Relaxed crystal structures

SrAu2(SO4)4 (Fddd), relaxed in HSE06:
{"group": "Fddd", "origin": 2, "cell": {"a": 9.89, "b": 15.704, "c": 19.461}, "sites": [["Sr", "8a", 0.125, 0.125, 0.125], ["Au", "16d", 0.5, 0.5, 0.5], ["S", "32h", 0.0478, 0.3052, 0.9905], ["O", "32h", 0.0259, 0.3668, 0.714], ["O", "32h", 0.0742, 0.0126, 0.212], ["O", "32h", 0.0833, 0.0369, 0.7019], ["O", "32h", 0.1036, 0.3218, 0.3115]]}

Ba5Au2O8 (I4/mmm), relaxed in HSE06:
{"group": "I4/mmm", "cell": {"a": 8.649, "c": 6.998}, "sites": [["Ba", "2a", 0, 0, 0], ["Ba", "8h", 0.2776, 0.2776, 0], ["Au", "4d", 0, 0.5, 0.25], ["O", "16n", 0, 0.2661, 0.2365]]}

Sr2AgAuO4 (C2/m), relaxed in HSE06:
{"group": "C2/m", "cell": {"a": 7.235, "b": 9.55, "c": 3.628, "beta": 91.64}, "sites": [["Ag", "2a", 0, 0, 0], ["Sr", "4f", 0.25, 0.25, 0.5], ["Au", "2b", 0, 0.5, 0], ["O", "4g", 0, 0.2883, 0], ["O", "4i", 0.2523, 0, 0.7314]]}

AuScO2 (P63/mmc), relaxed in HSE06:
{"group": "P6_3/mmc", "cell": {"a": 3.248, "c": 12.103}, "sites": [["Au", "2c", "1/3", "2/3", 0.25], ["Sc", "2a", 0, 0, 0], ["O", "4f", "1/3", "2/3", 0.0816]]}

AuScO2 (P63/mmc), relaxed in HSEsol:
{"group": "P6_3/mmc", "cell": {"a": 3.216, "c": 12.01}, "sites": [["Au", "2c", "1/3", "2/3", 0.25], ["Sc", "2a", 0, 0, 0], ["O", "4f", "1/3", "2/3", 0.0819]]}

Au2O (Pn-3m), no spin, relaxed in HSE06:
{"group": "Pn-3m", "origin": 2, "cell": {"a": 4.736}, "sites": [["Au", "4b", 0, 0, 0], ["O", "2a", 0.25, 0.25, 0.25]]}

MgAu2(SO4)4 (Fdd2), relaxed in HSE06:
{"group": "Fdd2", "cell": {"a": 14.492, "b": 17.066, "c": 10.415}, "sites": [["Mg", "8a", 0, 0, 0.0004], ["Au", "16b", 0.0951, 0.1221, 0.5498], ["S", "16b", 0.0572, 0.1266, 0.2605], ["S", "16b", 0.112, 0.3783, 0.0939], ["O", "16b", 0.0268, 0.3275, 0.0684], ["O", "16b", 0.0295, 0.3254, 0.7787], ["O", "16b", 0.0495, 0.0733, 0.1542], ["O", "16b", 0.0651, 0.0737, 0.8724], ["O", "16b", 0.068, 0.0754, 0.3786], ["O", "16b", 0.0944, 0.4388, 0.1843], ["O", "16b", 0.1192, 0.1706, 0.7174], ["O", "16b", 0.1189, 0.4323, 0.5028]]}

AuSeO3 (P-1), relaxed in HSE06:
{"group": "P-1", "cell": {"a": 4.355, "b": 6.154, "c": 7.674, "alpha": 77.21, "beta": 75.9, "gamma": 79.27}, "sites": [["Au", "1a", 0, 0, 0], ["Au", "1b", 0, 0, 0.5], ["Se", "2i", 0.4843, 0.6733, 0.2402], ["O", "2i", 0.233, 0.704, 0.0916], ["O", "2i", 0.2407, 0.7028, 0.4405], ["O", "2i", 0.3942, 0.0643, 0.8167]]}

NaAu(SeO3)2 (P-1), relaxed in HSE06:
{"group": "P-1", "cell": {"a": 4.058, "b": 6.474, "c": 7.577, "alpha": 76.89, "beta": 95.99, "gamma": 85.97}, "sites": [["Au", "1a", 0, 0, 0], ["Na", "1b", 0, 0, 0.5], ["Se", "2i", 0.5882, 0.702, 0.2797], ["O", "2i", 0.2688, 0.7235, 0.1055], ["O", "2i", 0.4241, 0.7556, 0.4544], ["O", "2i", 0.7396, 0.9521, 0.2096]]}
